Relaxed structures from a DFT study of an N vacancy near the interface of SiO2 on the polar faces of GaN

They can include metastable forms and reference structures, such as a clean host or a free molecule. Learned potentials proposed many of the starting structures, and made any amorphous part.

A periodic cell (Ga79H6N74O73Si33, charge -3), relaxed in r2SCAN:
265
Lattice="11.4786 0 0 -0.4415 11.4701 0 0.483 -0.349 25.1699" pbc="T T T"
N 2.327 8.883 0.423
N 8.494 7.283 0.459
N 9.429 4.204 0.621
N 4.618 11.151 0.606
N 6.296 4.925 0.704
N 3.266 5.763 0.711
N 0.145 6.514 0.689
N 5.435 8.04 0.686
N 1.919 0.505 0.842
N 1.049 3.502 0.824
N 10.74 9.618 0.797
N 7.738 10.403 0.811
N 10.335 1.231 0.879
N 7.207 1.983 0.894
N 4.167 2.768 0.973
Ga 8.079 5.487 1.19
Ga 10.29 7.785 1.238
Ga 4.101 9.379 1.237
Ga 11.153 4.771 1.343
Ga 1.912 7.089 1.264
Ga 7.218 8.595 1.328
Ga 1.057 10.13 1.325
Ga 6.781 0.171 1.402
Ga 3.753 0.932 1.369
Ga 8.994 2.479 1.421
Ga 2.798 4.026 1.442
Ga 5.05 6.222 1.404
Ga 0.584 1.746 1.497
Ga 9.473 10.93 1.483
Ga 5.925 3.274 1.58
N 8.205 5.579 3.105
N 1.936 7.076 3.224
N 10.306 7.839 3.206
N 4.123 9.339 3.218
N 6.767 0.189 3.345
N 3.711 0.935 3.325
N 11.198 4.76 3.284
N 5.054 6.252 3.335
N 7.205 8.586 3.259
N 1.053 10.111 3.268
N 0.596 1.714 3.404
N 8.961 2.483 3.358
N 2.792 4.006 3.357
N 9.43 10.888 3.394
N 5.909 3.312 3.482
Ga 9.419 4.288 3.923
Ga 0.15 6.564 3.894
Ga 8.556 7.322 3.896
Ga 2.374 8.84 3.933
Ga 10.765 9.59 3.947
Ga 1.936 0.422 3.966
Ga 10.291 1.217 4.017
Ga 4.125 2.733 4.026
Ga 1.026 3.51 4.001
Ga 3.259 5.796 3.959
Ga 5.441 8.043 3.958
Ga 7.64 10.365 3.975
Ga 4.564 11.107 3.972
Ga 7.19 1.986 4.051
Ga 6.539 5.116 4.124
N 8.537 7.367 5.848
N 1.879 0.402 5.898
N 10.253 1.2 5.946
N 4.016 2.672 5.943
N 0.97 3.482 5.921
N 9.4 4.267 5.865
N 3.159 5.777 5.877
N 0.118 6.563 5.851
N 5.423 7.939 5.908
N 2.354 8.839 5.875
N 10.746 9.6 5.887
N 7.6 10.374 5.91
N 4.544 11.076 5.913
N 7.097 2.054 5.972
Ga 7.948 5.532 6.31
Ga 8.9 2.505 6.533
Ga 2.727 4.003 6.549
Ga 11.136 4.78 6.523
Ga 1.891 7.062 6.526
Ga 10.271 7.826 6.536
Ga 9.388 10.855 6.53
Ga 6.726 0.213 6.573
Ga 3.645 0.886 6.56
Ga 0.569 1.688 6.556
Ga 5.698 3.459 6.644
Ga 7.158 8.562 6.554
Ga 4.134 9.264 6.581
Ga 1.027 10.1 6.558
Ga 4.97 6.023 6.652
N 7.966 5.515 8.407
N 6.752 0.162 8.506
N 3.635 0.91 8.495
N 0.586 1.683 8.507
N 8.908 2.473 8.454
N 2.718 4.027 8.481
N 11.117 4.761 8.459
N 1.892 7.056 8.452
N 10.241 7.823 8.494
N 7.161 8.586 8.503
N 4.111 9.323 8.513
N 1.023 10.106 8.506
N 9.411 10.855 8.467
N 5.824 3.228 8.587
N 4.951 6.305 8.602
Ga 10.244 1.204 9.027
Ga 4.027 2.727 9.093
Ga 0.969 3.498 9.123
Ga 9.323 4.26 9.076
Ga 0.135 6.546 9.055
Ga 8.441 7.278 9.113
Ga 10.745 9.61 9.139
Ga 7.647 10.357 9.145
Ga 1.91 0.395 9.195
Ga 7.151 1.957 9.151
Ga 3.188 5.793 9.212
Ga 2.35 8.815 9.192
Ga 4.533 11.11 9.159
Ga 6.237 5.013 9.265
Ga 5.414 8.067 9.274
N 10.243 1.214 10.927
N 3.967 2.773 10.974
N 9.338 4.218 11.014
N 0.127 6.541 10.965
N 7.146 1.973 11.102
N 0.926 3.472 11.092
N 3.186 5.784 11.131
N 8.475 7.289 11.138
N 2.338 8.804 11.081
N 10.78 9.592 11.135
N 7.715 10.384 11.082
N 4.54 11.166 11.069
N 5.469 8.057 11.223
N 1.925 0.413 11.265
N 6.219 4.976 11.293
Ga 10.28 7.787 11.415
Ga 0.501 1.653 11.508
Ga 11.093 4.795 11.621
Ga 6.752 0.158 11.669
Ga 3.771 1.019 11.719
Ga 8.92 2.439 11.709
Ga 5.719 3.13 11.717
Ga 9.487 10.923 11.693
Ga 2.702 4.021 11.797
Ga 8.035 5.463 11.765
Ga 1.868 7.06 11.822
Ga 7.196 8.645 11.857
Ga 1.108 10.028 11.897
Ga 4.896 6.329 11.954
Ga 4.09 9.378 12.065
O 4.884 2.061 13.214
O 10.739 0.039 13.28
H 2.602 3.911 13.318
H 1.677 6.928 13.328
O 6.713 -0.02 13.447
O 11.054 5.275 13.369
O 9.019 2.021 13.485
O 8.374 5.244 13.523
O 7.432 9.029 13.646
O 1.31 9.694 13.683
O 4.744 6.319 13.812
Si 9.763 0.845 14.313
Si 9.77 5.321 14.31
Si 7.01 10.403 14.403
Si 4.947 2.399 14.807
O 6.097 3.563 14.922
Si 2.303 9.452 14.913
O 3.123 8.057 15.033
O 3.368 10.684 15.033
O 8.338 11.191 14.982
Si 3.895 6.644 15.139
O 9.735 6.697 15.229
O 3.491 2.91 15.312
O 9.899 4.119 15.379
O 2.764 5.472 15.387
O 10.638 1.555 15.497
O 5.956 10.173 15.641
O 5.361 1.166 15.765
O 0.926 3.474 15.791
Si 2.459 3.986 15.938
O 7.447 5.713 16.04
Si 4.633 11.048 15.965
Si 10.864 3.05 16.076
Si 6.825 4.203 16.215
O 1.434 9.495 16.285
Si 8.618 6.822 16.38
O 4.799 6.714 16.548
O 8.229 8.399 16.606
O 7.866 3.132 16.837
O 10.432 9.899 16.918
O 5.657 4.375 17.337
O 2.688 4.014 17.526
Si 0.444 9.588 17.506
Si 8.945 9.573 17.478
O 4.202 10.763 17.506
O 10.366 3.062 17.649
O 7.971 10.849 17.741
O 9.173 6.375 17.847
Si 5.298 5.872 17.853
Si 8.81 3.056 18.155
O 0.467 8.188 18.358
O 0.924 10.8 18.502
O 6.641 6.368 18.681
Si 2.762 4.818 18.898
O 4.097 5.746 18.937
Si 4.803 -0.198 19.021
O 8.507 1.702 18.975
Si 8.178 5.903 19.04
O 9.284 9.087 19.001
Si 7.926 0.203 19.066
O 8.392 4.292 19.139
O 1.474 5.782 19.094
O 6.34 0.224 19.236
O 3.93 1.157 19.247
Si 0.994 7.251 19.569
Si 1.144 -0.183 20.037
O 2.823 3.634 19.987
O 3.925 10.051 20.017
O 2.281 7.963 20.238
O 1.627 1.335 20.338
Si 3.088 2.076 20.292
Si 9.402 10.021 20.326
O 8.635 6.578 20.434
O 8.069 10.925 20.393
O 10.613 11.093 20.358
O 11.271 7.006 20.65
Si 2.804 9.326 20.939
O 1.542 10.338 21.039
Si 9.813 7.299 21.278
O 9.6 8.896 21.448
O 3.97 2.175 21.639
O 5.341 0.032 22.346
O 3.24 8.918 22.45
Si 4.851 1.487 22.792
O 9.672 6.749 22.814
O 5.736 8.987 23.416
O 6.08 2.254 23.523
O 9.849 2.251 23.519
O 4.948 4.485 23.485
O 11.095 4.624 23.465
O 2.364 5.077 23.55
O 1.128 7.684 23.504
O 8.386 4.391 23.568
O 7.009 6.608 23.639
O 1.159 1.209 23.705
O 8.343 8.704 23.747
O 7.8 -0.199 23.775
O 4.312 6.925 23.787
Si 2.309 8.724 23.788
Ga 5.617 10.727 23.804
O 9.93 10.697 23.782
Ga 0.789 5.922 23.914
Si 8.554 7.128 23.917
O 1.699 10.24 23.855
O 3.724 1.094 23.953
Si 9.832 3.783 23.98
Ga 6.634 4.014 23.957
Ga 10.893 0.927 24.09
Si 3.815 5.4 24.092
Si 5.76 7.584 24.094
Si 8.463 10.224 24.218
Si 2.349 0.316 24.263
H 7.63 1.61 25.04
H 1.548 3.094 24.972
H 11.171 9.392 24.952
H 4.747 2.441 25.13

A periodic cell (Ga79H6N74O73Si33, charge -2, net moment 1 μB), relaxed in r2SCAN:
265
Lattice="11.4786 0 0 -0.4415 11.4701 0 0.483 -0.349 25.1699" pbc="T T T"
N 2.331 8.859 0.434
N 8.492 7.256 0.469
N 9.427 4.181 0.636
N 4.613 11.13 0.627
N 6.292 4.9 0.723
N 3.264 5.738 0.724
N 0.146 6.494 0.699
N 5.432 8.015 0.7
N 1.916 0.481 0.85
N 1.045 3.475 0.836
N 10.737 9.594 0.809
N 7.731 10.383 0.835
N 10.33 1.208 0.894
N 7.201 1.959 0.918
N 4.164 2.741 0.993
Ga 8.076 5.462 1.199
Ga 10.287 7.76 1.244
Ga 4.099 9.355 1.249
Ga 11.152 4.748 1.348
Ga 1.912 7.066 1.273
Ga 7.214 8.571 1.336
Ga 1.056 10.105 1.327
Ga 6.774 0.147 1.421
Ga 3.745 0.906 1.386
Ga 8.989 2.454 1.433
Ga 2.794 3.999 1.449
Ga 5.046 6.198 1.413
Ga 0.58 1.718 1.508
Ga 9.47 10.906 1.496
Ga 5.919 3.251 1.598
N 8.195 5.549 3.119
N 1.93 7.047 3.239
N 10.299 7.809 3.217
N 4.116 9.311 3.236
N 3.699 0.904 3.346
N 11.191 4.729 3.293
N 5.045 6.224 3.348
N 7.197 8.558 3.273
N 1.046 10.082 3.276
N 6.758 0.158 3.368
N 0.587 1.68 3.419
N 8.952 2.451 3.376
N 2.783 3.974 3.368
N 9.422 10.857 3.411
N 5.898 3.284 3.506
Ga 9.412 4.257 3.928
Ga 0.143 6.531 3.899
Ga 8.548 7.294 3.9
Ga 2.364 8.814 3.94
Ga 1.925 0.388 3.981
Ga 10.282 1.184 4.031
Ga 4.11 2.701 4.041
Ga 1.017 3.477 4.005
Ga 3.251 5.761 3.964
Ga 5.433 8.014 3.967
Ga 10.76 9.56 3.952
Ga 7.633 10.334 3.988
Ga 4.553 11.078 3.985
Ga 7.18 1.955 4.062
Ga 6.528 5.091 4.127
N 1.862 0.361 5.922
N 0.956 3.443 5.927
N 9.385 4.233 5.872
N 3.151 5.732 5.886
N 0.109 6.523 5.863
N 8.525 7.334 5.853
N 5.412 7.902 5.924
N 2.341 8.813 5.888
N 10.738 9.563 5.895
N 7.59 10.337 5.931
N 4.53 11.041 5.932
N 10.239 1.16 5.967
N 7.079 2.015 5.989
N 3.992 2.633 5.965
Ga 7.934 5.5 6.306
Ga 8.884 2.471 6.534
Ga 11.124 4.733 6.526
Ga 1.889 7.028 6.513
Ga 10.259 7.791 6.531
Ga 9.382 10.809 6.545
Ga 6.712 0.174 6.582
Ga 3.626 0.845 6.576
Ga 0.557 1.655 6.567
Ga 5.676 3.416 6.648
Ga 2.702 3.964 6.568
Ga 4.959 5.981 6.65
Ga 7.15 8.522 6.564
Ga 4.122 9.229 6.584
Ga 1.006 10.061 6.583
N 7.946 5.48 8.413
N 1.901 7.026 8.436
N 6.731 0.116 8.527
N 3.607 0.863 8.521
N 0.568 1.644 8.521
N 8.884 2.434 8.458
N 2.674 3.983 8.512
N 11.1 4.702 8.467
N 10.228 7.775 8.482
N 7.155 8.539 8.521
N 4.1 9.287 8.527
N 0.991 10.059 8.549
N 9.405 10.791 8.49
N 5.792 3.183 8.593
N 4.935 6.262 8.607
Ga 10.227 1.157 9.01
Ga 0.133 6.507 8.993
Ga 7.127 1.919 9.139
Ga 3.995 2.689 9.097
Ga 9.3 4.226 9.067
Ga 8.451 7.236 9.133
Ga 1.869 0.361 9.225
Ga 0.929 3.438 9.185
Ga 3.17 5.749 9.211
Ga 2.336 8.775 9.179
Ga 10.72 9.52 9.197
Ga 7.637 10.313 9.152
Ga 4.511 11.074 9.16
Ga 6.219 4.966 9.251
Ga 5.409 8.022 9.253
N 10.192 1.16 10.89
N 0.192 6.497 10.859
N 3.927 2.731 10.983
N 9.305 4.197 11.024
N 7.103 1.933 11.09
N 3.18 5.731 11.137
N 8.475 7.234 11.141
N 2.352 8.771 11.089
N 7.705 10.342 11.101
N 4.509 11.118 11.1
N 0.852 3.402 11.207
N 5.462 8.023 11.222
N 10.756 9.469 11.24
N 1.883 0.372 11.277
N 6.181 4.929 11.274
Ga 11.057 4.819 11.57
Ga 10.309 7.582 11.614
Ga 6.746 0.128 11.675
Ga 3.717 0.986 11.7
Ga 0.398 1.542 11.696
Ga 8.887 2.404 11.651
Ga 5.684 3.091 11.719
Ga 9.496 10.88 11.662
Ga 2.665 3.973 11.819
Ga 7.979 5.428 11.763
Ga 1.863 7.003 11.789
Ga 4.887 6.274 11.948
Ga 7.22 8.589 11.856
Ga 4.094 9.316 11.89
Ga 1.088 9.986 11.904
O 10.62 5.987 13.05
O 10.937 0.315 13.184
O 4.884 2.056 13.225
H 2.621 3.896 13.347
H 1.632 6.925 13.299
O 6.7 -0.08 13.447
O 8.974 2.041 13.438
O 8.167 5.28 13.563
O 7.424 8.969 13.652
O 1.403 9.763 13.685
O 4.768 6.365 13.798
Si 9.82 0.939 14.248
Si 9.592 5.562 14.233
Si 7.079 10.38 14.377
Si 4.966 2.423 14.812
O 8.496 11.142 14.781
O 6.06 3.64 14.898
Si 2.366 9.502 14.931
O 10.117 4.266 15.027
O 3.125 8.074 14.985
O 3.51 10.667 14.988
Si 3.915 6.675 15.126
O 9.606 6.837 15.246
O 3.519 2.908 15.359
O 2.806 5.485 15.358
O 10.584 1.678 15.476
O 0.978 3.498 15.707
O 6.091 10.233 15.679
O 5.436 1.201 15.758
Si 10.889 3.2 15.949
Si 2.494 4.013 15.939
O 7.367 5.844 16.045
Si 4.736 11.079 15.963
Si 6.782 4.313 16.175
O 1.519 9.597 16.305
Si 8.52 6.953 16.42
O 4.789 6.776 16.544
O 7.912 3.297 16.721
O 8.182 8.529 16.654
O 10.484 9.905 16.865
O 5.641 4.437 17.33
O 10.362 3.331 17.5
O 2.634 4.084 17.532
Si 0.484 9.615 17.503
Si 9.002 9.668 17.481
O 4.264 10.795 17.491
O 8.077 10.983 17.689
Si 5.276 5.934 17.857
O 9.124 6.48 17.85
Si 8.828 3.207 18.061
O 0.507 8.186 18.298
O 0.91 10.809 18.537
O 6.607 6.442 18.691
O 8.569 1.829 18.851
Si 2.751 4.862 18.92
O 4.07 5.813 18.926
Si 4.871 -0.164 19.012
Si 7.996 0.329 19.006
Si 8.146 5.987 19.049
O 9.356 9.211 19.004
O 8.371 4.379 19.097
O 6.407 0.303 19.176
O 3.974 1.172 19.247
O 1.462 5.81 19.177
Si 0.997 7.309 19.573
O 2.894 3.666 19.981
O 4.014 10.072 20.005
Si 1.194 -0.135 20.068
O 2.283 8.05 20.211
O 1.656 1.399 20.306
Si 3.134 2.103 20.287
O 8.138 11.083 20.347
O 8.614 6.648 20.439
Si 9.43 10.119 20.352
O 10.684 11.131 20.467
O 11.248 7.135 20.638
Si 2.871 9.375 20.936
O 1.66 10.444 21.058
Si 9.788 7.378 21.285
O 9.516 8.966 21.463
O 4.001 2.181 21.644
O 5.341 0.021 22.363
O 3.267 8.912 22.443
Si 4.854 1.478 22.808
O 9.67 6.778 22.805
O 5.728 8.972 23.439
O 9.849 2.238 23.531
O 4.953 4.472 23.495
O 11.083 4.625 23.477
O 1.158 7.658 23.497
O 6.082 2.236 23.551
O 8.388 4.39 23.586
O 2.364 5.043 23.564
O 7.003 6.588 23.647
O 1.151 1.179 23.714
O 7.795 -0.215 23.796
O 4.302 6.908 23.8
Si 2.334 8.702 23.781
O 8.322 8.684 23.782
Ga 5.612 10.712 23.822
O 9.922 10.675 23.805
Ga 0.797 5.904 23.922
Si 8.548 7.107 23.925
O 1.716 10.215 23.861
O 3.716 1.088 23.958
Si 9.832 3.77 23.992
Ga 6.635 3.998 23.972
Ga 10.885 0.907 24.101
Si 3.814 5.377 24.103
Si 5.755 7.563 24.107
Si 8.455 10.206 24.24
Si 2.349 0.293 24.267
H 1.546 3.065 24.984
H 11.165 9.371 24.964
H 7.618 1.587 25.064
H 4.75 2.41 25.15

A periodic cell (Ga79H6N74O73Si33, charge -2, net moment 1 μB), relaxed in r2SCAN:
265
Lattice="11.4786 0 0 -0.4415 11.4701 0 0.483 -0.349 25.1699" pbc="T T T"
N 2.31 8.85 0.429
N 8.472 7.225 0.484
N 4.599 11.117 0.601
N 9.395 4.181 0.66
N 6.265 4.882 0.712
N 3.24 5.733 0.714
N 0.129 6.482 0.711
N 5.419 8.008 0.685
N 1.893 0.468 0.838
N 1.014 3.474 0.846
N 10.717 9.575 0.814
N 7.725 10.366 0.827
N 10.318 1.198 0.898
N 7.206 1.928 0.875
N 4.11 2.727 0.949
Ga 8.033 5.442 1.238
Ga 4.082 9.347 1.231
Ga 1.895 7.058 1.278
Ga 10.266 7.744 1.257
Ga 7.204 8.557 1.329
Ga 1.036 10.094 1.324
Ga 6.763 0.125 1.398
Ga 3.724 0.889 1.362
Ga 8.978 2.444 1.439
Ga 2.768 4 1.449
Ga 11.122 4.743 1.371
Ga 5.023 6.19 1.393
Ga 0.568 1.711 1.508
Ga 5.886 3.193 1.51
Ga 9.457 10.897 1.497
N 8.106 5.518 3.182
N 1.918 7.037 3.248
N 10.272 7.787 3.23
N 4.1 9.308 3.214
N 6.752 0.125 3.342
N 3.676 0.883 3.323
N 11.148 4.726 3.319
N 5.023 6.229 3.324
N 7.195 8.546 3.265
N 1.028 10.07 3.274
N 0.581 1.681 3.419
N 8.945 2.449 3.381
N 5.86 3.178 3.403
N 2.766 3.978 3.369
N 9.418 10.854 3.411
Ga 0.132 6.525 3.912
Ga 8.518 7.268 3.924
Ga 5.427 8.027 3.939
Ga 2.356 8.81 3.936
Ga 1.911 0.377 3.976
Ga 10.279 1.183 4.033
Ga 7.176 1.915 4.023
Ga 4.086 2.677 4.007
Ga 0.999 3.482 4.01
Ga 9.36 4.261 3.971
Ga 3.254 5.763 3.973
Ga 10.745 9.547 3.954
Ga 7.633 10.319 3.982
Ga 4.544 11.073 3.967
Ga 6.396 4.97 4.081
N 1.873 0.373 5.918
N 4.014 2.655 5.941
N 0.965 3.478 5.934
N 9.296 4.291 5.917
N 3.288 5.753 5.908
N 0.143 6.524 5.876
N 8.533 7.334 5.868
N 5.429 8.025 5.888
N 2.349 8.819 5.885
N 10.746 9.57 5.897
N 7.621 10.343 5.925
N 4.535 11.075 5.916
N 10.26 1.184 5.97
N 7.128 1.951 5.951
Ga 8.896 2.485 6.539
Ga 5.779 3.328 6.534
Ga 11.097 4.748 6.534
Ga 7.852 5.585 6.518
Ga 1.945 7.022 6.515
Ga 10.278 7.795 6.536
Ga 9.403 10.828 6.547
Ga 6.732 0.15 6.576
Ga 3.636 0.869 6.567
Ga 0.579 1.678 6.568
Ga 2.742 3.998 6.561
Ga 5.141 6.162 6.639
Ga 7.178 8.549 6.569
Ga 4.12 9.281 6.575
Ga 1.016 10.069 6.581
N 1.926 7.038 8.436
N 6.752 0.13 8.522
N 3.634 0.884 8.511
N 0.593 1.661 8.522
N 8.908 2.45 8.465
N 5.829 3.221 8.518
N 2.705 4.001 8.502
N 11.124 4.713 8.475
N 8.007 5.501 8.548
N 10.254 7.792 8.489
N 7.184 8.555 8.532
N 4.123 9.303 8.522
N 1.016 10.076 8.548
N 9.429 10.808 8.493
N 4.97 6.278 8.608
Ga 10.251 1.171 9.015
Ga 0.158 6.52 8.999
Ga 7.145 1.941 9.127
Ga 4.038 2.714 9.067
Ga 9.346 4.226 9.117
Ga 1.897 0.38 9.22
Ga 0.963 3.456 9.179
Ga 3.204 5.765 9.198
Ga 8.489 7.272 9.186
Ga 2.36 8.79 9.177
Ga 10.746 9.537 9.201
Ga 7.662 10.333 9.161
Ga 4.533 11.091 9.157
Ga 6.248 4.982 9.264
Ga 5.436 8.043 9.261
N 10.221 1.175 10.896
N 0.216 6.51 10.868
N 3.97 2.747 10.957
N 7.124 1.95 11.08
N 9.345 4.199 11.067
N 3.212 5.747 11.126
N 2.378 8.787 11.088
N 7.73 10.36 11.109
N 4.533 11.134 11.096
N 0.89 3.42 11.203
N 8.508 7.26 11.18
N 5.486 8.04 11.229
N 10.784 9.485 11.24
N 1.912 0.39 11.277
N 6.207 4.94 11.284
Ga 11.096 4.833 11.594
Ga 10.344 7.601 11.639
Ga 6.769 0.144 11.676
Ga 3.747 1.008 11.693
Ga 0.43 1.563 11.684
Ga 8.91 2.409 11.667
Ga 5.711 3.106 11.724
Ga 9.524 10.893 11.674
Ga 2.706 3.987 11.803
Ga 8.008 5.442 11.771
Ga 1.895 7.016 11.784
Ga 7.242 8.608 11.874
Ga 4.117 9.334 11.89
Ga 1.114 10.001 11.903
Ga 4.911 6.288 11.952
O 10.653 6.002 13.073
O 10.937 0.306 13.196
O 4.891 2.064 13.218
H 2.676 3.904 13.33
H 1.672 6.925 13.295
O 6.71 -0.067 13.448
O 8.97 2.029 13.449
O 8.186 5.301 13.572
O 7.428 8.981 13.669
O 1.406 9.758 13.685
O 4.78 6.372 13.802
Si 9.612 5.572 14.243
Si 9.824 0.934 14.259
Si 7.08 10.393 14.387
Si 4.968 2.428 14.808
O 8.495 11.148 14.806
O 6.066 3.642 14.895
Si 2.366 9.502 14.935
O 10.122 4.264 15.028
O 3.138 8.082 14.987
O 3.501 10.676 14.994
Si 3.923 6.68 15.127
O 9.622 6.838 15.267
O 3.521 2.915 15.351
O 2.81 5.492 15.354
O 10.594 1.679 15.481
O 0.982 3.505 15.706
O 6.084 10.242 15.682
O 5.432 1.207 15.758
Si 2.498 4.02 15.936
Si 10.895 3.2 15.952
Si 4.729 11.086 15.967
O 7.374 5.841 16.05
Si 6.787 4.311 16.177
O 1.513 9.587 16.306
Si 8.524 6.949 16.43
O 4.792 6.776 16.548
O 7.913 3.291 16.723
O 8.176 8.524 16.662
O 10.478 9.899 16.871
O 5.642 4.435 17.328
O 10.363 3.33 17.503
O 2.639 4.09 17.528
Si 0.478 9.609 17.505
Si 8.996 9.663 17.487
O 4.258 10.799 17.494
O 8.072 10.977 17.697
Si 5.277 5.931 17.86
O 9.125 6.478 17.863
Si 8.828 3.201 18.063
O 0.502 8.183 18.305
O 0.904 10.806 18.536
O 6.607 6.436 18.697
O 8.569 1.823 18.854
Si 2.751 4.863 18.919
O 4.072 5.811 18.929
Si 4.867 -0.168 19.017
Si 7.992 0.324 19.012
O 9.349 9.203 19.01
O 8.37 4.371 19.101
Si 8.145 5.98 19.057
O 6.403 0.301 19.181
O 1.462 5.809 19.178
O 3.966 1.166 19.252
Si 0.991 7.306 19.579
O 2.887 3.663 19.977
O 4.011 10.063 20.006
Si 1.186 -0.137 20.066
O 2.274 8.048 20.221
O 1.642 1.4 20.298
Si 3.122 2.1 20.284
Si 9.424 10.109 20.359
O 8.134 11.077 20.353
O 8.608 6.636 20.451
O 10.679 11.119 20.471
O 11.242 7.127 20.643
Si 2.864 9.375 20.94
O 1.66 10.451 21.057
Si 9.784 7.367 21.295
O 9.507 8.956 21.471
O 3.982 2.175 21.644
O 5.352 0.014 22.333
O 3.25 8.917 22.454
Si 4.846 1.46 22.793
O 9.669 6.759 22.813
O 5.73 8.953 23.408
O 6.065 2.229 23.539
O 4.932 4.463 23.486
O 11.07 4.601 23.5
O 1.139 7.639 23.494
O 9.817 2.227 23.562
O 8.375 4.388 23.586
O 2.344 5.035 23.557
O 6.99 6.568 23.641
O 1.133 1.177 23.709
O 7.793 -0.246 23.775
O 4.289 6.899 23.792
Si 2.306 8.692 23.781
O 8.325 8.653 23.794
Ga 5.606 10.692 23.795
O 9.918 10.66 23.805
O 3.703 1.037 23.93
Ga 0.778 5.89 23.933
Si 8.539 7.072 23.932
O 1.666 10.196 23.859
Si 9.809 3.762 24.014
Ga 6.618 3.995 23.955
Ga 10.87 0.896 24.106
Si 3.794 5.371 24.093
Si 5.745 7.552 24.092
Si 8.453 10.18 24.233
Si 2.323 0.275 24.254
H 7.667 1.538 25.02
H 1.509 3.073 24.993
H 11.144 9.349 24.969
H 4.65 2.401 25.104
